Relaxed crystal structures

GdBi2O4I (P4/mmm), relaxed in r2SCAN:
{"group": "P4/mmm", "cell": {"a": 3.936, "c": 9.704}, "sites": [["Gd", "1a", 0, 0, 0], ["Bi", "2h", 0.5, 0.5, 0.256], ["O", "4i", 0, 0.5, 0.1448], ["I", "1b", 0, 0, 0.5]]}

BaPt3Ga4 (P4/mmm), no spin, relaxed in r2SCAN:
{"group": "P4/mmm", "cell": {"a": 4.368, "c": 8.334}, "sites": [["Pt", "1a", 0, 0, 0], ["Pt", "2h", 0.5, 0.5, 0.3231], ["Ga", "4i", 0, 0.5, 0.1674], ["Ba", "1b", 0, 0, 0.5]]}

SrPt3Al4 (P4/mmm), no spin, relaxed in r2SCAN:
{"group": "P4/mmm", "cell": {"a": 4.192, "c": 8.574}, "sites": [["Pt", "1a", 0, 0, 0], ["Pt", "2h", 0.5, 0.5, 0.334], ["Al", "4i", 0, 0.5, 0.1698], ["Sr", "1b", 0, 0, 0.5]]}

SrIr3Sn4 (P4/mmm), relaxed in r2SCAN:
{"group": "P4/mmm", "cell": {"a": 4.513, "c": 8.652}, "sites": [["Ir", "1a", 0, 0, 0], ["Ir", "2h", 0.5, 0.5, 0.3584], ["Sn", "4i", 0, 0.5, 0.1813], ["Sr", "1b", 0, 0, 0.5]]}

BaIr3Sn4 (P4/mmm), relaxed in r2SCAN:
{"group": "P4/mmm", "cell": {"a": 4.578, "c": 8.623}, "sites": [["Ir", "1a", 0, 0, 0], ["Ir", "2h", 0.5, 0.5, 0.3564], ["Sn", "4i", 0, 0.5, 0.179], ["Ba", "1b", 0, 0, 0.5]]}

CaIr3Sn4 (P4/mmm), no spin, relaxed in r2SCAN:
{"group": "P4/mmm", "cell": {"a": 4.461, "c": 8.681}, "sites": [["Ir", "1a", 0, 0, 0], ["Ir", "2h", 0.5, 0.5, 0.3602], ["Sn", "4i", 0, 0.5, 0.1831], ["Ca", "1b", 0, 0, 0.5]]}

LaIr3In4 (P4/mmm), relaxed in r2SCAN:
{"group": "P4/mmm", "cell": {"a": 4.421, "c": 8.972}, "sites": [["Ir", "1a", 0, 0, 0], ["Ir", "2h", 0.5, 0.5, 0.3659], ["In", "4i", 0, 0.5, 0.1794], ["La", "1b", 0, 0, 0.5]]}

LaIr3Sn4 (P4/mmm), no spin, relaxed in r2SCAN:
{"group": "P4/mmm", "cell": {"a": 4.474, "c": 8.737}, "sites": [["Ir", "1a", 0, 0, 0], ["Ir", "2h", 0.5, 0.5, 0.3577], ["Sn", "4i", 0, 0.5, 0.1808], ["La", "1b", 0, 0, 0.5]]}

LaIr2PtIn4 (P4/mmm), relaxed in r2SCAN:
{"group": "P4/mmm", "cell": {"a": 4.395, "c": 9.148}, "sites": [["Pt", "1a", 0, 0, 0], ["Ir", "2h", 0.5, 0.5, 0.3686], ["In", "4i", 0, 0.5, 0.1832], ["La", "1b", 0, 0, 0.5]]}

SrIr2PtIn4 (P4/mmm), relaxed in r2SCAN:
{"group": "P4/mmm", "cell": {"a": 4.53, "c": 8.705}, "sites": [["Pt", "1a", 0, 0, 0], ["Ir", "2h", 0.5, 0.5, 0.3617], ["In", "4i", 0, 0.5, 0.1854], ["Sr", "1b", 0, 0, 0.5]]}

CaIr3In4 (P4/mmm), relaxed in r2SCAN:
{"group": "P4/mmm", "cell": {"a": 4.446, "c": 8.736}, "sites": [["Ir", "1a", 0, 0, 0], ["Ir", "2h", 0.5, 0.5, 0.3624], ["In", "4i", 0, 0.5, 0.1836], ["Ca", "1b", 0, 0, 0.5]]}
